Relaxed surfaces of Sc4Bi2O (I4/mmm)

Miller indices refer to the conventional cell with roughly a = 4.3 Å, c = 15.7 Å. A slab's termination, or an adsorbate's site, needn't be the most stable one. Unless it was free, the lattice is the bulk crystal's, which may come from another functional.

A (001) slab (2 Bi, 1 O and 4 Sc atoms), relaxed in RPBE:
7
Lattice="4.2769 0 0 0 4.2769 0 0 0 21.0606" pbc="T T F"
Bi 2.138 2.138 8.055
Sc 0 0 8.23
O 0 0 10.53
Sc 2.138 0 10.53
Sc 0 2.138 10.53
Sc 0 0 12.831
Bi 2.138 2.138 13.006

A (001) slab with N added as an adsorbate (4 Bi, 1 N, 2 O and 8 Sc atoms), relaxed in RPBE with the first 10 atoms held:
15
Lattice="4.2769 4.2769 0 -4.2769 4.2769 0 0 0 21.0606" pbc="T T F"
Bi -2.138 2.138 6.805
Bi 2.138 2.138 6.805
Sc 0 0 6.98
Sc 0 4.277 6.98
O 0 0 9.28
Sc 0 2.138 9.28
Sc -2.138 4.277 9.28
O 0 4.277 9.28
Sc 2.138 4.277 9.28
Sc 0 6.415 9.28
Bi -1.929 6.415 11.639
Bi 1.93 6.415 11.638
Sc 0 0.602 12.851
Sc 0 3.675 12.851
N 0 2.138 13.926

A (001) slab with N added as an adsorbate (4 Bi, 1 N, 2 O and 8 Sc atoms), relaxed in RPBE with the first 10 atoms held:
15
Lattice="4.2769 4.2769 0 -4.2769 4.2769 0 0 0 21.0606" pbc="T T F"
Bi -2.138 2.138 6.805
Bi 2.138 2.138 6.805
Sc 0 0 6.98
Sc 0 4.277 6.98
O 0 0 9.28
Sc 0 2.138 9.28
Sc -2.138 4.277 9.28
O 0 4.277 9.28
Sc 2.138 4.277 9.28
Sc 0 6.415 9.28
N 0.337 2.138 11.397
Sc -0.001 0.211 11.599
Sc -0.001 4.066 11.599
Bi 1.84 6.415 11.857
Bi -1.696 6.415 12.071

A (001) slab (4 Bi, 2 O and 8 Sc atoms), relaxed in RPBE with the first 10 atoms held:
14
Lattice="4.2769 4.2769 0 -4.2769 4.2769 0 0 0 21.0606" pbc="T T F"
Bi -2.138 2.138 6.805
Bi 2.138 2.138 6.805
Sc 0 0 6.98
Sc 0 4.277 6.98
O 0 0 9.28
Sc 0 2.138 9.28
Sc -2.138 4.277 9.28
O 0 4.277 9.28
Sc 2.138 4.277 9.28
Sc 0 6.415 9.28
Sc 0 0.014 11.584
Sc 0 4.263 11.584
Bi -2.126 6.415 11.755
Bi 2.127 6.415 11.754
